Relaxed structures from a DFT study of W(CO)6 adsorbed on Si(100)-(2×1), with one Cl on each dimer atom

They can include metastable forms and reference structures, such as a clean host or a free molecule. Learned potentials proposed many of the starting structures, and made any amorphous part.

A slab (C6Cl8H16O6Si56W), relaxed in r2SCAN+rVV10 with the first 32 atoms held:
93
Lattice="10.8715 0 0 0 10.8715 0 0 0 32" pbc="T T F"
H 0.805 0.805 5.004
H 6.24 0.804 5
H 1.913 1.913 5.004
H 7.35 1.914 5
H 3.523 3.523 5.004
H 8.958 3.522 5
H 4.63 4.63 5.004
H 10.068 4.632 5
H 0.804 6.24 5
H 6.241 6.241 5.004
H 7.348 7.348 5.004
H 1.914 7.35 5
H 3.522 8.958 5
H 8.959 8.959 5.004
H 4.632 10.068 5
H 10.066 10.066 5.004
Si 0 0 5.927
Si 5.436 0 5.927
Si 2.718 2.718 5.927
Si 8.154 2.718 5.927
Si 0 5.436 5.927
Si 5.436 5.436 5.927
Si 2.718 8.154 5.927
Si 8.154 8.154 5.927
Si 4.077 1.359 7.286
Si 9.513 1.359 7.286
Si 1.359 4.077 7.286
Si 6.795 4.077 7.286
Si 4.077 6.795 7.286
Si 9.513 6.795 7.286
Si 1.359 9.513 7.286
Si 6.795 9.513 7.286
Si 8.138 0.018 8.642
Si 5.454 2.702 8.642
Si 10.854 2.733 8.642
Si 8.17 5.418 8.642
Si 2.696 5.465 8.643
Si 0.029 8.132 8.643
Si 5.407 8.176 8.643
Si 2.74 10.843 8.643
Si 1.36 1.345 9.925
Si 4.077 4.091 9.925
Si 6.781 6.795 9.925
Si 9.527 9.512 9.925
Si 6.788 1.352 10.062
Si 9.52 4.084 10.062
Si 1.376 6.811 10.087
Si 4.061 9.496 10.086
Si 2.718 2.718 11.227
Si 8.154 8.154 11.227
Si 5.417 5.455 11.269
Si 0.02 10.852 11.27
Si 8.154 2.718 11.433
Si 0.012 5.447 11.456
Si 2.719 8.153 11.535
Si 5.425 10.86 11.456
Si 9.567 1.305 12.687
Si 4.009 1.418 12.7
Si 1.429 4.018 12.701
Si 6.741 4.131 12.686
Si 9.454 6.863 12.7
Si 6.854 9.444 12.701
Si 4.143 6.729 12.815
Si 1.294 9.578 12.814
Si 2.196 0.578 13.945
Si 0.462 2.25 13.907
Si 4.975 3.185 13.907
Si 3.242 4.858 13.947
Si 7.687 5.897 13.907
Si 6.014 7.63 13.947
Si 10.294 8.677 13.945
Si 8.622 10.41 13.907
O 2.72 8.152 15.418
Cl 8.136 0.079 15.83
Cl 5.518 2.698 15.829
Cl 10.793 2.736 15.83
Cl 8.174 5.355 15.829
Cl 2.709 0.391 15.934
Cl 2.732 5.045 15.937
Cl 5.828 8.141 15.937
Cl 10.482 8.162 15.934
C 2.719 8.155 16.566
O 0.463 5.897 18.568
O 4.975 5.905 18.636
C 1.268 6.708 18.588
C 4.167 6.712 18.62
W 2.714 8.161 18.602
C 1.261 9.61 18.6
C 4.164 9.61 18.585
O 0.453 10.416 18.605
O 4.973 10.417 18.563
C 2.709 8.17 20.656
O 2.706 8.175 21.798

A slab (C6Cl8H16O6Si56W), relaxed in r2SCAN+rVV10 with the first 32 atoms held:
93
Lattice="10.8715 0 0 0 10.8715 0 0 0 32" pbc="T T F"
H 0.805 0.805 5.004
H 6.24 0.804 5
H 1.913 1.913 5.004
H 7.35 1.914 5
H 3.523 3.523 5.004
H 8.958 3.522 5
H 4.63 4.63 5.004
H 10.068 4.632 5
H 0.804 6.24 5
H 6.241 6.241 5.004
H 7.348 7.348 5.004
H 1.914 7.35 5
H 3.522 8.958 5
H 8.959 8.959 5.004
H 4.632 10.068 5
H 10.066 10.066 5.004
Si 0 0 5.927
Si 5.436 0 5.927
Si 2.718 2.718 5.927
Si 8.154 2.718 5.927
Si 0 5.436 5.927
Si 5.436 5.436 5.927
Si 2.718 8.154 5.927
Si 8.154 8.154 5.927
Si 4.077 1.359 7.286
Si 9.513 1.359 7.286
Si 1.359 4.077 7.286
Si 6.795 4.077 7.286
Si 4.077 6.795 7.286
Si 9.513 6.795 7.286
Si 1.359 9.513 7.286
Si 6.795 9.513 7.286
Si 8.132 0.022 8.642
Si 5.457 2.696 8.642
Si 10.85 2.74 8.643
Si 8.175 5.414 8.643
Si 2.696 5.458 8.642
Si 0.022 8.132 8.642
Si 5.414 8.176 8.643
Si 2.74 10.85 8.643
Si 1.36 1.36 9.923
Si 4.077 4.077 9.922
Si 6.794 6.795 9.923
Si 9.513 9.513 9.92
Si 6.795 1.36 10.076
Si 9.512 4.077 10.077
Si 1.36 6.795 10.076
Si 4.078 9.513 10.077
Si -0.001 0 11.243
Si 2.719 2.72 11.245
Si 5.434 5.436 11.245
Si 8.154 8.155 11.242
Si 5.437 0.002 11.474
Si 8.153 2.718 11.474
Si 0.001 5.435 11.473
Si 2.719 8.153 11.473
Si 9.578 1.293 12.724
Si 4.012 1.427 12.725
Si 1.424 4.012 12.727
Si 6.728 4.142 12.725
Si 4.142 6.73 12.727
Si 9.447 6.859 12.721
Si 6.862 9.448 12.724
Si 1.296 9.579 12.721
Si 2.213 0.506 13.934
Si 0.502 2.214 13.936
Si 4.931 3.223 13.941
Si 3.22 4.935 13.942
Si 7.649 5.941 13.934
Si 5.941 7.652 13.936
Si 10.369 8.657 13.929
Si 8.658 10.368 13.94
Cl 2.708 0.007 15.868
Cl 0.007 2.708 15.869
Cl 5.429 2.725 15.876
Cl 2.72 5.433 15.88
Cl 8.15 5.447 15.868
Cl 5.448 8.147 15.869
Cl 0.003 8.15 15.866
Cl 8.172 10.854 15.878
O 10.611 5.172 18.041
O 2.977 8.409 18.028
C 0.083 6.003 18.747
C 2.149 8.068 18.739
O 9.481 9.541 18.842
C 10.234 8.791 19.26
W 0.703 7.455 20.051
C 2.035 6.126 20.858
O 2.779 5.384 21.307
C 10.15 6.836 21.387
C 1.325 8.883 21.381
O 9.358 6.489 22.133
O 1.673 9.677 22.125

A slab (C6Cl8H16O6Si56W), relaxed in r2SCAN+rVV10 with the first 32 atoms held:
93
Lattice="10.8715 0 0 0 10.8715 0 0 0 32" pbc="T T F"
H 0.805 0.805 5.004
H 6.24 0.804 5
H 1.913 1.913 5.004
H 7.35 1.914 5
H 3.523 3.523 5.004
H 8.958 3.522 5
H 4.63 4.63 5.004
H 10.068 4.632 5
H 0.804 6.24 5
H 6.241 6.241 5.004
H 7.348 7.348 5.004
H 1.914 7.35 5
H 3.522 8.958 5
H 8.959 8.959 5.004
H 4.632 10.068 5
H 10.066 10.066 5.004
Si 0 0 5.927
Si 5.436 0 5.927
Si 2.718 2.718 5.927
Si 8.154 2.718 5.927
Si 0 5.436 5.927
Si 5.436 5.436 5.927
Si 2.718 8.154 5.927
Si 8.154 8.154 5.927
Si 4.077 1.359 7.286
Si 9.513 1.359 7.286
Si 1.359 4.077 7.286
Si 6.795 4.077 7.286
Si 4.077 6.795 7.286
Si 9.513 6.795 7.286
Si 1.359 9.513 7.286
Si 6.795 9.513 7.286
Si 8.133 0.021 8.643
Si 5.459 2.695 8.643
Si 10.851 2.739 8.643
Si 8.176 5.414 8.643
Si 2.696 5.457 8.642
Si 0.022 8.132 8.644
Si 5.415 8.175 8.642
Si 2.74 10.849 8.643
Si 1.36 1.358 9.923
Si 4.077 4.076 9.922
Si 6.796 6.796 9.922
Si 9.513 9.513 9.924
Si 6.797 1.358 10.078
Si 9.515 4.076 10.078
Si 1.36 6.793 10.077
Si 4.078 9.512 10.077
Si 0 0.001 11.247
Si 2.72 2.716 11.245
Si 5.436 5.436 11.241
Si 8.155 8.153 11.246
Si 8.158 2.716 11.475
Si 0.002 5.434 11.476
Si 2.719 8.152 11.473
Si 5.439 10.869 11.474
Si 9.581 1.294 12.733
Si 4.014 1.421 12.725
Si 1.426 4.008 12.728
Si 6.732 4.143 12.718
Si 4.145 6.729 12.725
Si 9.448 6.858 12.726
Si 6.862 9.446 12.729
Si 1.294 9.576 12.722
Si 2.221 0.495 13.939
Si 0.512 2.209 13.947
Si 4.941 3.218 13.933
Si 3.228 4.926 13.932
Si 7.651 5.936 13.937
Si 5.942 7.647 13.94
Si 10.372 8.655 13.939
Si 8.661 10.365 13.942
Cl 0.026 2.712 15.887
Cl 5.458 2.723 15.861
Cl 2.73 5.42 15.874
Cl 8.149 5.441 15.869
Cl 5.444 8.126 15.877
Cl 10.869 8.153 15.872
Cl 2.726 10.849 15.864
Cl 8.168 10.855 15.88
O 10.608 5.592 18.036
O 3.041 2.467 18.139
O 4.047 6.936 18.744
C 2.696 3.323 18.812
C 0.579 5.315 18.758
C 3.337 6.167 19.202
W 2.067 4.812 20.07
C 0.811 3.471 20.973
C 3.552 4.291 21.381
C 1.431 6.272 21.358
O 0.115 2.719 21.478
O 4.382 3.994 22.108
O 1.077 7.085 22.078

A slab (C6Cl8H16O6Si56W), relaxed in r2SCAN+rVV10 with the first 32 atoms held:
93
Lattice="10.8715 0 0 0 10.8715 0 0 0 32" pbc="T T F"
H 0.805 0.805 5.004
H 6.24 0.804 5
H 1.913 1.913 5.004
H 7.35 1.914 5
H 3.523 3.523 5.004
H 8.958 3.522 5
H 4.63 4.63 5.004
H 10.068 4.632 5
H 0.804 6.24 5
H 6.241 6.241 5.004
H 7.348 7.348 5.004
H 1.914 7.35 5
H 3.522 8.958 5
H 8.959 8.959 5.004
H 4.632 10.068 5
H 10.066 10.066 5.004
Si 0 0 5.927
Si 5.436 0 5.927
Si 2.718 2.718 5.927
Si 8.154 2.718 5.927
Si 0 5.436 5.927
Si 5.436 5.436 5.927
Si 2.718 8.154 5.927
Si 8.154 8.154 5.927
Si 4.077 1.359 7.286
Si 9.513 1.359 7.286
Si 1.359 4.077 7.286
Si 6.795 4.077 7.286
Si 4.077 6.795 7.286
Si 9.513 6.795 7.286
Si 1.359 9.513 7.286
Si 6.795 9.513 7.286
Si 8.133 0.021 8.643
Si 5.458 2.696 8.643
Si 10.851 2.739 8.643
Si 8.176 5.414 8.643
Si 2.696 5.457 8.643
Si 0.022 8.132 8.643
Si 5.415 8.176 8.643
Si 2.74 10.849 8.643
Si 1.359 1.357 9.924
Si 4.076 4.075 9.921
Si 6.796 6.796 9.922
Si 9.514 9.513 9.925
Si 6.796 1.358 10.078
Si 9.513 4.076 10.078
Si 1.359 6.795 10.078
Si 4.078 9.513 10.078
Si 0.001 -0.001 11.25
Si 2.719 2.715 11.244
Si 5.435 5.435 11.24
Si 8.155 8.154 11.246
Si 5.437 0 11.476
Si 8.155 2.716 11.475
Si 0 5.435 11.474
Si 2.717 8.154 11.474
Si 9.579 1.293 12.732
Si 4.011 1.423 12.727
Si 1.424 4.008 12.723
Si 6.728 4.142 12.719
Si 4.143 6.729 12.721
Si 9.447 6.858 12.727
Si 6.862 9.447 12.728
Si 1.295 9.577 12.731
Si 2.218 0.501 13.947
Si 0.507 2.214 13.944
Si 4.936 3.22 13.936
Si 3.223 4.93 13.929
Si 7.646 5.937 13.935
Si 5.938 7.649 13.937
Si 10.371 8.652 13.945
Si 8.659 10.365 13.945
Cl 2.716 -0.001 15.881
Cl 0.013 2.725 15.879
Cl 5.441 2.723 15.867
Cl 2.708 5.439 15.863
Cl 8.14 5.438 15.866
Cl 0.001 8.147 15.88
Cl 5.433 8.14 15.87
Cl 8.163 10.861 15.882
O 10.37 5.272 18.154
O 3.136 7.965 18.271
O 3.537 3.292 18.559
C 0.397 5.4 18.85
C 2.741 7.105 18.913
C 2.993 4.144 19.091
W 1.994 5.617 20.109
C 0.972 7.04 21.169
C 1.211 4.183 21.343
C 3.605 5.808 21.361
O 0.396 7.827 21.764
O 0.771 3.389 22.036
O 4.506 5.901 22.057
